Relaxed point defects in CuAlS2 (I-42d)

Each is one defect in a periodic cell, named by the atoms that it adds and removes. Nearby atoms may have rearranged, and its site needn't be the most stable one. Unless it was free, the lattice is the bulk crystal's, which may come from another functional.

Cu in place of one S atom (Al12Cu13S23, charge -2, atomic moments summing to 0.4 μB), relaxed in r2SCAN+rVV10:
48
Lattice="2.6382 -7.9145 -5.2262 2.6382 7.9145 -5.2262 7.9145 -2.6382 5.2262" pbc="T T T"
Cu 5.353 -2.458 -7.934
Al 7.645 0.21 -7.543
Cu 5.983 1.928 -6.977
S 3.98 -3.791 -6.695
S 6.699 -1.499 -6.368
S 3.868 1.237 -6.431
Al 4.954 -5.508 -5.534
Al 5.381 -0.035 -5.296
Cu 7.919 2.579 -5.255
Al 10.611 -0.065 -5.179
Cu 7.916 -2.908 -5.047
S 6.365 -4.214 -3.983
S 11.912 -3.822 -4.015
S 4.021 -1.324 -3.953
Cu 3.679 -6.662 -3.935
S 9.266 -1.388 -3.898
S 6.61 1.282 -3.876
S 4.039 3.979 -3.935
Cu 7.903 -5.322 -2.698
Al 5.267 -2.733 -2.709
Cu 2.612 0.05 -2.661
Al 10.581 -2.689 -2.608
Cu 7.947 -0.055 -2.565
Al 5.333 2.645 -2.633
S 9.122 -9.197 -1.447
S 1.333 -1.413 -1.378
S 6.551 -1.414 -1.352
S 4.04 1.343 -1.401
S 9.216 -3.981 -1.345
S 9.255 1.373 -1.338
S 6.644 3.924 -1.321
S 6.721 -6.657 -1.221
S 3.962 -3.854 -1.247
Cu 0.674 0.699 -0.913
Al 7.904 -2.666 -0.065
Cu 10.538 -5.317 0.021
Al 2.664 -2.539 0.046
Cu 5.267 -0.02 0.002
Cu 10.534 0.066 0.014
Al 7.985 2.681 0.007
S 9.175 -1.313 1.21
S 6.693 1.304 1.249
S 6.641 -3.96 1.297
S 9.293 -6.726 1.36
S 3.77 -1.124 1.366
Al 7.966 -5.336 2.528
Cu 5.144 -2.597 2.46
Al 7.982 0.004 2.65

Al in place of one S atom (Al13Cu12S23, charge +1), relaxed in r2SCAN+rVV10:
48
Lattice="2.6382 -7.9145 -5.2262 2.6382 7.9145 -5.2262 7.9145 -2.6382 5.2262" pbc="T T T"
Cu 5.441 -2.542 -7.926
Al 7.823 -0.166 -7.698
Cu 5.008 2.814 -7.612
S 3.97 -3.822 -6.74
S 4.037 1.153 -6.536
S 6.656 -1.492 -6.329
Al 5.153 -5.155 -5.388
Cu 2.691 -2.63 -5.279
Cu 2.75 2.596 -5.292
Al 5.357 -0.099 -5.154
Al 10.537 0.012 -5.225
Cu 8.039 -2.816 -5.084
S 11.886 -3.967 -3.953
S 4.049 3.938 -3.957
Al 3.715 -6.659 -3.949
S 6.528 -4.062 -3.912
S 3.979 -1.346 -3.893
S 9.316 -1.338 -3.902
S 6.608 1.298 -3.908
Cu 7.927 -5.347 -2.624
Al 5.309 -2.674 -2.643
Al 10.558 -2.694 -2.63
Cu 7.947 -0.024 -2.598
Cu 2.681 0.054 -2.627
Al 5.315 2.622 -2.617
S 9.271 -9.087 -1.367
S 6.59 -6.678 -1.312
S 3.989 -3.956 -1.307
S 9.226 -3.956 -1.343
S 6.591 -1.364 -1.32
S 1.388 -1.333 -1.316
S 9.32 1.326 -1.341
S 3.958 1.4 -1.314
S 6.669 3.909 -1.33
Cu 10.269 5.096 -0.329
Al 7.961 2.592 -0.054
Cu 5.319 -5.311 0.003
Al 2.708 -2.63 0.03
Al 7.941 -2.633 -0.041
Cu 5.245 -0.011 -0.036
S 9.25 -1.312 1.248
S 6.631 1.318 1.226
S 9.253 -6.577 1.255
S 6.669 -3.958 1.281
S 3.965 -1.32 1.349
Al 7.979 0.069 2.503
Al 7.961 -5.256 2.591
Cu 5.369 -2.629 2.628
